Relaxed structures from a DFT study of gaseous SnH3(NHMe); name: trihydrido(methylamido)tin

They can include metastable forms and fragments. An ion may have rearranged or come apart. Learned potentials proposed many of the starting structures.

The neutral form of SnH3(NHMe) (1 C, 7 H, 1 N and 1 Sn atoms, singlet), relaxed in ωB97X-D3(BJ):
10
pbc="F F F"
Sn 0.987 1.098 -0.385
H 0.88 0.916 -2.072
H 0.011 2.416 0.105
H 2.589 1.312 0.141
C -1.061 -1.001 0.168
N 0.332 -0.642 0.408
H -1.794 -0.343 0.657
H -1.263 -0.974 -0.908
H -1.255 -2.026 0.502
H 0.574 -0.755 1.383

The cation of SnH3(NHMe) (1 C, 7 H, 1 N and 1 Sn atoms, charge +1, doublet), relaxed in ωB97X-D3(BJ):
10
pbc="F F F"
Sn 0.738 1.569 -0.277
H 0.381 1.238 -1.886
H -0.226 2.692 0.523
H 2.345 1.464 0.208
C -0.681 -1.341 -0.083
N -0.034 -0.271 0.606
H -1.684 -1.492 0.346
H -0.75 -1.145 -1.151
H -0.136 -2.278 0.105
H 0.046 -0.437 1.61

The anion of SnH3(NHMe) (1 C, 7 H, 1 N and 1 Sn atoms, charge -1, doublet), relaxed in ωB97X-D3(BJ):
10
pbc="F F F"
Sn 0.77 1.339 -0.105
H 0.386 0.992 -1.782
H 0.794 3.187 -0.316
H 2.508 1.145 -0.018
C -1.022 -1.181 0.148
N 0.331 -0.77 0.482
H -1.826 -0.603 0.642
H -1.174 -1.065 -0.932
H -1.2 -2.243 0.384
H 0.432 -0.801 1.495

The neutral form of SnH2(NHMe) (1 C, 6 H, 1 N and 1 Sn atoms, doublet), relaxed in ωB97X-D3(BJ):
9
pbc="F F F"
Sn 0.774 0.069 -1.617
H 0.48 1.767 -1.652
H 2.461 -0.246 -1.766
C -0.92 -0.043 0.91
N 0.341 -0.431 0.296
H -1.759 -0.703 0.656
H -1.183 0.969 0.59
H -0.823 -0.024 2.001
H 0.63 -1.357 0.582

The cation of SnH2(NHMe) (1 C, 6 H, 1 N and 1 Sn atoms, charge +1, singlet), relaxed in ωB97X-D3(BJ):
9
pbc="F F F"
Sn 1.105 0.357 -1.268
H 0.414 1.806 -1.735
H 2.447 -0.413 -1.899
C -0.966 -0.049 0.91
N 0.224 -0.522 0.19
H -1.778 -0.771 0.812
H -1.298 0.905 0.497
H -0.735 0.092 1.967
H 0.588 -1.404 0.526

The anion of SnH2(NHMe) (1 C, 6 H, 1 N and 1 Sn atoms, charge -1, singlet), relaxed in ωB97X-D3(BJ):
9
pbc="F F F"
Sn -0.194 -1.871 -0.669
H -1.797 -1.187 -1.095
H -0.614 -1.895 1.096
C 0.17 1.035 0.253
N 0.741 0.041 -0.635
H -0.873 1.21 -0.036
H 0.149 0.742 1.319
H 0.693 2.005 0.185
H 1.725 -0.08 -0.419
